Relaxed structures from a DFT study of Ni(CH3CH(CH3)NCHCNCH(CH3)CH3) adsorbed on Si-terminated NiSi2(111)

They can include metastable forms and reference structures, such as a clean host or a free molecule. Learned potentials proposed many of the starting structures, and made any amorphous part.

A slab (C8H15N2Ni49Si96), relaxed in rev-vdW-DF2 with the first 72 atoms held:
170
Lattice="13.3188 0 0 -6.6594 11.5344 0 0 0 30" pbc="T T F"
Si 2.22 0 6
Si 8.879 0 6
Si -1.11 1.922 6
Si 5.549 1.922 6
Si 2.22 3.845 6
Si 8.879 3.845 6
Si -1.11 5.767 6
Si 5.55 5.767 6
Si -4.44 7.69 6
Si 2.22 7.69 6
Si -1.11 9.612 6
Si 5.55 9.612 6
Ni 4.44 0 6.785
Ni 11.099 0 6.785
Ni 1.11 1.922 6.785
Ni 7.769 1.922 6.785
Ni -2.22 3.845 6.785
Ni 4.44 3.845 6.785
Ni 1.11 5.767 6.785
Ni 7.769 5.767 6.785
Ni -2.22 7.69 6.785
Ni 4.44 7.69 6.785
Ni -5.549 9.612 6.785
Ni 1.11 9.612 6.785
Si 0 0 7.57
Si 6.659 0 7.57
Si 3.33 1.922 7.57
Si 9.989 1.922 7.57
Si 0 3.845 7.57
Si 6.659 3.845 7.57
Si -3.33 5.767 7.57
Si 3.33 5.767 7.57
Si 0 7.69 7.57
Si 6.659 7.69 7.57
Si -3.33 9.612 7.57
Si 3.33 9.612 7.57
Si 4.44 0 9.139
Si 11.099 0 9.139
Si 1.11 1.922 9.139
Si 7.769 1.922 9.139
Si -2.22 3.845 9.139
Si 4.44 3.845 9.139
Si 1.11 5.767 9.139
Si 7.769 5.767 9.139
Si -2.22 7.69 9.139
Si 4.44 7.69 9.139
Si -5.549 9.612 9.139
Si 1.11 9.612 9.139
Ni 0 0 9.924
Ni 6.659 0 9.924
Ni 3.33 1.922 9.924
Ni 9.989 1.922 9.924
Ni 0 3.845 9.924
Ni 6.659 3.845 9.924
Ni -3.33 5.767 9.924
Ni 3.33 5.767 9.924
Ni 0 7.69 9.924
Ni 6.659 7.69 9.924
Ni -3.33 9.612 9.924
Ni 3.33 9.612 9.924
Si 2.22 0 10.709
Si 8.879 0 10.709
Si -1.11 1.922 10.709
Si 5.549 1.922 10.709
Si 2.22 3.845 10.709
Si 8.879 3.845 10.709
Si -1.11 5.767 10.709
Si 5.55 5.767 10.709
Si -4.44 7.69 10.709
Si 2.22 7.69 10.709
Si -1.11 9.612 10.709
Si 5.55 9.612 10.709
Si -0.005 0.009 12.274
Si 6.671 0.009 12.271
Si 3.32 1.944 12.28
Si 9.999 1.939 12.275
Si 0.005 3.866 12.282
Si 6.666 3.873 12.277
Si -3.318 5.785 12.274
Si 3.331 5.787 12.285
Si 0.012 7.691 12.275
Si 6.67 7.695 12.284
Si -3.351 9.604 12.284
Si 3.353 9.608 12.278
Ni 5.55 1.938 13.037
Ni 8.893 3.878 13.039
Ni -1.112 9.614 13.013
Ni 2.24 11.524 13.031
Ni 2.204 0.007 13.054
Ni -1.11 1.94 13.063
Ni 2.219 3.867 13.083
Ni -1.098 5.784 13.088
Ni 5.553 5.782 13.063
Ni 2.22 7.705 13.093
Ni 8.874 7.673 13.119
Ni 5.568 9.614 13.083
Si 7.787 1.931 13.743
Si 4.428 0.01 13.791
Si 11.108 0.001 13.854
Si 1.103 1.931 13.852
Si -2.223 3.862 13.862
Si 4.448 3.857 13.864
Si 7.751 5.742 13.934
Si 1.112 5.78 13.903
Si -2.222 7.691 13.884
Si 4.444 7.69 13.875
Si -5.544 9.607 13.892
Si 1.11 9.628 13.87
Si -1.123 9.606 15.3
Si 2.198 0.003 15.434
Si -1.111 1.939 15.444
Si 5.572 1.938 15.398
Si 8.918 3.864 15.432
Si 2.266 11.524 15.42
Si 2.231 3.863 15.471
Si -1.09 5.801 15.483
Si 5.541 5.774 15.469
Si 8.856 7.643 15.517
Si 2.208 7.721 15.489
Si 5.566 9.611 15.471
Ni 7.854 1.921 15.971
Ni 4.419 0.028 16.055
Ni 11.134 0.004 16.163
Ni 1.1 1.937 16.158
Ni 4.46 3.842 16.172
Ni -2.195 3.872 16.173
Ni 1.122 5.797 16.234
Ni -2.223 7.703 16.201
Ni 4.435 7.713 16.177
Ni -5.538 9.595 16.217
Ni 1.097 9.658 16.171
Ni 7.724 5.673 16.278
Si 0.016 0.006 16.907
Si 3.325 1.912 16.888
Si 9.986 1.928 16.882
Si 0.008 3.856 16.905
Si 9.972 5.748 16.944
Si 3.355 5.77 16.923
Si 3.316 9.644 16.92
Si -3.342 9.651 16.943
Si 6.638 0.193 16.953
Si 0.012 7.715 17.012
Si 6.651 7.661 16.953
Si 6.639 3.535 17.106
Ni -1.106 9.718 17.566
C 6.235 1.137 18.562
N 6.365 2.491 18.668
H 6.245 5.226 19.315
N -1.125 10.508 19.328
H 4.061 3.975 19.486
C 5.758 0.259 19.579
H 7.758 4.47 19.883
H 4.002 2.282 20.022
C 6.017 3.151 19.958
H -1.652 8.64 20.024
C 6.672 4.526 20.05
C 4.505 3.247 20.181
H -3.648 10.126 20.194
C -1.541 9.645 20.459
H 5.592 0.621 20.601
H 6.459 2.517 20.747
H 6.495 4.949 21.049
C -2.906 10.072 21.006
H 0.505 9.286 21.102
H 4.302 3.58 21.211
C -0.461 9.578 21.54
H -2.856 11.057 21.495
H -3.258 9.342 21.749
H -0.333 10.547 22.047
H -0.738 8.834 22.301

A slab (C8H15N2Ni49Si96), relaxed in rev-vdW-DF2 with the first 72 atoms held:
170
Lattice="13.3188 0 0 -6.6594 11.5344 0 0 0 30" pbc="T T F"
Si 2.22 0 6
Si 8.879 0 6
Si -1.11 1.922 6
Si 5.549 1.922 6
Si 2.22 3.845 6
Si 8.879 3.845 6
Si -1.11 5.767 6
Si 5.55 5.767 6
Si -4.44 7.69 6
Si 2.22 7.69 6
Si -1.11 9.612 6
Si 5.55 9.612 6
Ni 4.44 0 6.785
Ni 11.099 0 6.785
Ni 1.11 1.922 6.785
Ni 7.769 1.922 6.785
Ni -2.22 3.845 6.785
Ni 4.44 3.845 6.785
Ni 1.11 5.767 6.785
Ni 7.769 5.767 6.785
Ni -2.22 7.69 6.785
Ni 4.44 7.69 6.785
Ni -5.549 9.612 6.785
Ni 1.11 9.612 6.785
Si 0 0 7.57
Si 6.659 0 7.57
Si 3.33 1.922 7.57
Si 9.989 1.922 7.57
Si 0 3.845 7.57
Si 6.659 3.845 7.57
Si -3.33 5.767 7.57
Si 3.33 5.767 7.57
Si 0 7.69 7.57
Si 6.659 7.69 7.57
Si -3.33 9.612 7.57
Si 3.33 9.612 7.57
Si 4.44 0 9.139
Si 11.099 0 9.139
Si 1.11 1.922 9.139
Si 7.769 1.922 9.139
Si -2.22 3.845 9.139
Si 4.44 3.845 9.139
Si 1.11 5.767 9.139
Si 7.769 5.767 9.139
Si -2.22 7.69 9.139
Si 4.44 7.69 9.139
Si -5.549 9.612 9.139
Si 1.11 9.612 9.139
Ni 0 0 9.924
Ni 6.659 0 9.924
Ni 3.33 1.922 9.924
Ni 9.989 1.922 9.924
Ni 0 3.845 9.924
Ni 6.659 3.845 9.924
Ni -3.33 5.767 9.924
Ni 3.33 5.767 9.924
Ni 0 7.69 9.924
Ni 6.659 7.69 9.924
Ni -3.33 9.612 9.924
Ni 3.33 9.612 9.924
Si 2.22 0 10.709
Si 8.879 0 10.709
Si -1.11 1.922 10.709
Si 5.549 1.922 10.709
Si 2.22 3.845 10.709
Si 8.879 3.845 10.709
Si -1.11 5.767 10.709
Si 5.55 5.767 10.709
Si -4.44 7.69 10.709
Si 2.22 7.69 10.709
Si -1.11 9.612 10.709
Si 5.55 9.612 10.709
Si 0.012 0.019 12.274
Si 6.66 0.021 12.285
Si 3.341 1.926 12.276
Si 9.999 1.928 12.284
Si -0.021 3.835 12.286
Si 6.684 3.839 12.277
Si -3.333 5.776 12.274
Si 3.34 5.773 12.271
Si -0.011 7.71 12.279
Si 6.67 7.705 12.274
Si -3.325 9.633 12.281
Si 3.336 9.641 12.276
Ni 2.217 3.848 13.018
Ni 5.571 5.754 13.028
Ni 2.219 7.704 13.035
Ni 5.564 9.647 13.039
Ni 2.232 0.018 13.087
Ni 8.882 0.015 13.065
Ni 5.55 1.939 13.094
Ni 12.202 1.903 13.123
Ni 8.899 3.847 13.083
Ni -1.123 5.773 13.056
Ni -4.44 7.707 13.063
Ni -1.113 9.633 13.081
Si 4.458 7.696 13.73
Si 1.1 5.777 13.801
Si 4.442 0.014 13.902
Si 1.107 1.925 13.885
Si 7.774 1.924 13.877
Si -2.214 3.84 13.894
Si 4.438 3.861 13.872
Si 7.779 5.766 13.853
Si -2.226 7.697 13.851
Si -5.551 9.63 13.86
Si 1.116 9.623 13.858
Si 4.42 11.508 13.94
Si 2.206 3.841 15.311
Si -1.13 5.769 15.436
Si 5.601 5.752 15.415
Si -4.442 7.707 15.444
Si 2.243 7.702 15.389
Si 5.59 9.632 15.43
Si 2.239 0.035 15.481
Si 8.867 0.011 15.468
Si 12.184 1.874 15.524
Si 5.539 1.956 15.49
Si 8.899 3.842 15.472
Si -1.102 9.634 15.467
Ni 4.528 7.682 15.955
Ni 1.092 5.8 16.072
Ni 4.452 0.031 16.232
Ni 1.105 1.938 16.201
Ni 7.765 1.948 16.18
Ni -2.205 3.827 16.22
Ni 4.426 3.895 16.174
Ni 7.806 5.77 16.163
Ni -2.23 7.704 16.156
Ni -5.525 9.641 16.172
Ni 1.128 9.61 16.162
Ni 4.388 11.436 16.292
Si 6.687 -0.001 16.93
Si -0.008 3.892 16.95
Si 6.645 3.878 16.922
Si -3.313 5.773 16.907
Si -0.009 7.686 16.88
Si 6.655 7.694 16.881
Si -3.322 9.625 16.903
Si 6.643 11.515 16.947
Si 9.979 1.894 16.962
Si 3.338 1.952 16.999
Si 3.313 5.966 16.955
Si 3.316 9.307 17.07
Ni 2.232 3.963 17.586
C 2.92 6.926 18.562
N 2.994 8.282 18.611
N 2.303 4.743 19.381
H 2.704 10.147 19.427
H 0.499 9.008 19.507
C 2.534 6.032 19.606
H 1.028 2.279 19.653
C 2.651 9.106 19.804
H 3.583 2.368 19.942
H 0.018 3.591 20.314
C 1.227 8.907 20.325
C 0.928 2.995 20.482
H 4.724 9.167 20.455
C 2.162 3.889 20.577
H 2.481 6.372 20.648
C 3.441 3.069 20.778
H 4.324 3.723 20.832
H 1.077 7.928 20.801
C 3.73 8.969 20.881
H 1.01 9.683 21.074
H 3.744 7.966 21.33
H 0.807 2.429 21.418
H 2.042 4.559 21.45
H 3.372 2.49 21.711
H 3.544 9.697 21.684

A slab (C8H15N2Ni49Si96), relaxed in rev-vdW-DF2 with the first 72 atoms held:
170
Lattice="13.3188 0 0 -6.6594 11.5344 0 0 0 30" pbc="T T F"
Si 2.22 0 6
Si 8.879 0 6
Si -1.11 1.922 6
Si 5.549 1.922 6
Si 2.22 3.845 6
Si 8.879 3.845 6
Si -1.11 5.767 6
Si 5.55 5.767 6
Si -4.44 7.69 6
Si 2.22 7.69 6
Si -1.11 9.612 6
Si 5.55 9.612 6
Ni 4.44 0 6.785
Ni 11.099 0 6.785
Ni 1.11 1.922 6.785
Ni 7.769 1.922 6.785
Ni -2.22 3.845 6.785
Ni 4.44 3.845 6.785
Ni 1.11 5.767 6.785
Ni 7.769 5.767 6.785
Ni -2.22 7.69 6.785
Ni 4.44 7.69 6.785
Ni -5.549 9.612 6.785
Ni 1.11 9.612 6.785
Si 0 0 7.57
Si 6.659 0 7.57
Si 3.33 1.922 7.57
Si 9.989 1.922 7.57
Si 0 3.845 7.57
Si 6.659 3.845 7.57
Si -3.33 5.767 7.57
Si 3.33 5.767 7.57
Si 0 7.69 7.57
Si 6.659 7.69 7.57
Si -3.33 9.612 7.57
Si 3.33 9.612 7.57
Si 4.44 0 9.139
Si 11.099 0 9.139
Si 1.11 1.922 9.139
Si 7.769 1.922 9.139
Si -2.22 3.845 9.139
Si 4.44 3.845 9.139
Si 1.11 5.767 9.139
Si 7.769 5.767 9.139
Si -2.22 7.69 9.139
Si 4.44 7.69 9.139
Si -5.549 9.612 9.139
Si 1.11 9.612 9.139
Ni 0 0 9.924
Ni 6.659 0 9.924
Ni 3.33 1.922 9.924
Ni 9.989 1.922 9.924
Ni 0 3.845 9.924
Ni 6.659 3.845 9.924
Ni -3.33 5.767 9.924
Ni 3.33 5.767 9.924
Ni 0 7.69 9.924
Ni 6.659 7.69 9.924
Ni -3.33 9.612 9.924
Ni 3.33 9.612 9.924
Si 2.22 0 10.709
Si 8.879 0 10.709
Si -1.11 1.922 10.709
Si 5.549 1.922 10.709
Si 2.22 3.845 10.709
Si 8.879 3.845 10.709
Si -1.11 5.767 10.709
Si 5.55 5.767 10.709
Si -4.44 7.69 10.709
Si 2.22 7.69 10.709
Si -1.11 9.612 10.709
Si 5.55 9.612 10.709
Si 0.005 0.003 12.273
Si 6.657 0.027 12.277
Si 9.995 1.932 12.271
Si 3.329 1.951 12.29
Si 0.006 3.851 12.287
Si 6.667 3.856 12.277
Si -3.312 5.779 12.283
Si 3.35 5.762 12.272
Si -0.005 7.695 12.273
Si 6.681 7.696 12.279
Si -3.32 9.621 12.272
Si 3.333 9.616 12.277
Ni 2.225 0.004 13.048
Ni 8.882 0.017 13.05
Ni 2.216 7.665 13.03
Ni -1.104 9.628 13.049
Ni 5.545 1.947 13.083
Ni 12.206 1.915 13.059
Ni 2.217 3.881 13.113
Ni 8.887 3.853 13.062
Ni -1.091 5.777 13.081
Ni 5.571 5.774 13.075
Ni -4.417 7.698 13.082
Ni 5.557 9.612 13.059
Si 4.438 0.006 13.849
Si 1.115 1.926 13.821
Si -2.211 3.849 13.846
Si 4.441 7.688 13.838
Si -5.543 9.613 13.85
Si 1.119 9.617 13.798
Si 7.77 1.932 13.853
Si 4.441 3.863 13.897
Si 7.786 5.772 13.862
Si -2.195 7.699 13.883
Si 4.435 11.525 13.855
Si 1.093 5.766 13.976
Si 2.189 7.681 15.311
Si 8.886 0.026 15.43
Si 12.195 1.872 15.427
Si 8.896 3.857 15.441
Si 5.554 9.615 15.44
Si -1.112 9.659 15.428
Si -4.423 11.527 15.421
Si 5.542 1.946 15.472
Si 2.217 3.878 15.517
Si -1.128 5.769 15.475
Si 5.562 5.77 15.456
Si -4.411 7.689 15.466
Ni 1.12 1.895 16.098
Ni -2.204 3.822 16.141
Ni 4.449 7.691 16.13
Ni 1.127 9.645 16.065
Ni 4.439 0.018 16.163
Ni 7.77 1.946 16.158
Ni 4.431 3.871 16.232
Ni 7.795 5.771 16.176
Ni -2.191 7.712 16.198
Ni -5.537 9.612 16.156
Ni 4.44 11.529 16.186
Ni 1.03 5.768 16.385
Si 6.673 0.002 16.905
Si 3.314 1.916 16.929
Si 9.986 1.928 16.898
Si -0.015 3.705 16.905
Si 6.674 3.859 16.905
Si -3.288 5.762 16.949
Si 6.674 7.695 16.887
Si -3.317 9.625 16.897
Si 3.363 9.673 16.95
Si -6.644 11.532 16.895
Si 0 7.827 17.002
Si 3.41 5.769 17.057
Ni 2.363 7.752 17.518
C 0.599 5.419 18.334
N 0.307 4.1 18.582
N 0.668 7.762 18.732
H 0.638 9.793 19.098
H 11.76 2.223 19.198
C 0.489 6.444 19.222
H 0.052 1.481 19.413
H -1.666 8.891 19.53
C 0.507 8.878 19.703
C -0.658 2.211 19.83
C -0.02 3.589 19.92
H 0.151 6.322 20.253
H 2.601 8.828 20.279
C -0.894 8.912 20.314
H 1.958 2.826 20.366
H -0.753 4.29 20.37
H -0.95 1.868 20.832
C 1.249 3.561 20.777
H 1.746 4.54 20.798
C 1.61 8.835 20.757
H -1.02 9.839 20.892
H -1.069 8.065 20.995
H 1.526 7.94 21.393
H 1.541 9.72 21.405
H 1.004 3.271 21.81

A slab (C8H15N2Ni49Si96), relaxed in rev-vdW-DF2 with the first 72 atoms held:
170
Lattice="13.3188 0 0 -6.6594 11.5344 0 0 0 30" pbc="T T F"
Si 2.22 0 6
Si 8.879 0 6
Si -1.11 1.922 6
Si 5.549 1.922 6
Si 2.22 3.845 6
Si 8.879 3.845 6
Si -1.11 5.767 6
Si 5.55 5.767 6
Si -4.44 7.69 6
Si 2.22 7.69 6
Si -1.11 9.612 6
Si 5.55 9.612 6
Ni 4.44 0 6.785
Ni 11.099 0 6.785
Ni 1.11 1.922 6.785
Ni 7.769 1.922 6.785
Ni -2.22 3.845 6.785
Ni 4.44 3.845 6.785
Ni 1.11 5.767 6.785
Ni 7.769 5.767 6.785
Ni -2.22 7.69 6.785
Ni 4.44 7.69 6.785
Ni -5.549 9.612 6.785
Ni 1.11 9.612 6.785
Si 0 0 7.57
Si 6.659 0 7.57
Si 3.33 1.922 7.57
Si 9.989 1.922 7.57
Si 0 3.845 7.57
Si 6.659 3.845 7.57
Si -3.33 5.767 7.57
Si 3.33 5.767 7.57
Si 0 7.69 7.57
Si 6.659 7.69 7.57
Si -3.33 9.612 7.57
Si 3.33 9.612 7.57
Si 4.44 0 9.139
Si 11.099 0 9.139
Si 1.11 1.922 9.139
Si 7.769 1.922 9.139
Si -2.22 3.845 9.139
Si 4.44 3.845 9.139
Si 1.11 5.767 9.139
Si 7.769 5.767 9.139
Si -2.22 7.69 9.139
Si 4.44 7.69 9.139
Si -5.549 9.612 9.139
Si 1.11 9.612 9.139
Ni 0 0 9.924
Ni 6.659 0 9.924
Ni 3.33 1.922 9.924
Ni 9.989 1.922 9.924
Ni 0 3.845 9.924
Ni 6.659 3.845 9.924
Ni -3.33 5.767 9.924
Ni 3.33 5.767 9.924
Ni 0 7.69 9.924
Ni 6.659 7.69 9.924
Ni -3.33 9.612 9.924
Ni 3.33 9.612 9.924
Si 2.22 0 10.709
Si 8.879 0 10.709
Si -1.11 1.922 10.709
Si 5.549 1.922 10.709
Si 2.22 3.845 10.709
Si 8.879 3.845 10.709
Si -1.11 5.767 10.709
Si 5.55 5.767 10.709
Si -4.44 7.69 10.709
Si 2.22 7.69 10.709
Si -1.11 9.612 10.709
Si 5.55 9.612 10.709
Si -0.001 0.012 12.284
Si 6.665 0.007 12.274
Si 3.312 1.927 12.278
Si 10.009 1.926 12.276
Si 0.014 3.859 12.284
Si 6.66 3.853 12.272
Si -3.308 5.789 12.281
Si 3.324 5.779 12.275
Si 0.014 7.698 12.282
Si 6.662 7.734 12.284
Si -3.321 9.636 12.275
Si 3.338 9.615 12.274
Ni 5.527 1.931 13.032
Ni 8.891 3.858 13.036
Ni 5.553 5.787 13.012
Ni 2.239 11.525 13.04
Ni 2.211 0.004 13.084
Ni -1.1 1.933 13.064
Ni 2.23 3.857 13.093
Ni -1.093 5.777 13.084
Ni -4.428 7.721 13.054
Ni 2.227 7.69 13.086
Ni -1.095 9.624 13.063
Ni 5.537 9.644 13.118
Si 7.765 1.918 13.74
Si 7.782 5.785 13.791
Si 4.434 0.004 13.853
Si 11.084 0.041 13.938
Si 1.106 1.931 13.876
Si -2.215 3.844 13.862
Si 4.452 3.851 13.869
Si 1.118 5.771 13.903
Si -2.211 7.704 13.853
Si 4.441 7.702 13.881
Si -5.557 9.623 13.892
Si 1.125 9.618 13.861
Si 5.549 5.807 15.299
Si 5.514 1.911 15.42
Si 8.877 3.841 15.394
Si -4.432 7.73 15.435
Si -1.099 9.632 15.443
Si 2.216 11.513 15.434
Si 2.206 0.011 15.472
Si -1.102 1.95 15.469
Si 2.25 3.865 15.488
Si -1.102 5.773 15.469
Si 2.236 7.682 15.481
Si 5.52 9.677 15.519
Ni 7.724 1.871 15.968
Ni 7.8 5.792 16.057
Ni 1.129 1.939 16.178
Ni 4.483 3.857 16.171
Ni 11.082 3.853 16.17
Ni 1.126 5.767 16.234
Ni -2.207 7.716 16.159
Ni 4.449 7.709 16.197
Ni 1.117 9.6 16.174
Ni 7.746 9.633 16.219
Ni -2.238 11.528 16.163
Ni 11.041 0.11 16.282
Si 6.664 0.024 16.884
Si 3.362 1.943 16.92
Si -0.016 3.845 16.926
Si 6.829 3.788 16.941
Si -3.338 5.801 16.879
Si 0.001 7.7 16.901
Si -3.334 9.62 16.905
Si 3.319 9.66 16.944
Si -0.022 0.044 16.954
Si 3.34 5.768 17.009
Si 6.697 7.702 16.953
Si 9.727 2.118 17.101
Ni 5.633 5.73 17.564
C 7.833 3.648 18.558
N 8.957 2.88 18.661
H 11.448 1.731 19.288
N 6.285 5.31 19.331
H -1.985 4.24 19.487
C 7.279 4.465 19.585
H 10.086 0.722 19.852
C 9.708 2.873 19.948
C 10.631 1.662 20.026
H 9.856 5.062 20.036
H 4.908 6.678 20.028
C 10.485 4.172 20.183
C 5.664 6.016 20.477
H 7.189 7.566 20.507
H 7.635 4.384 20.62
H 8.944 2.762 20.74
H 4.235 4.415 20.827
H 11.093 1.618 21.023
H 10.876 4.189 21.212
C 6.678 6.895 21.213
C 4.944 5.03 21.401
H 7.438 6.295 21.736
H 5.656 4.36 21.906
H 6.162 7.511 21.964
H 4.385 5.578 22.174
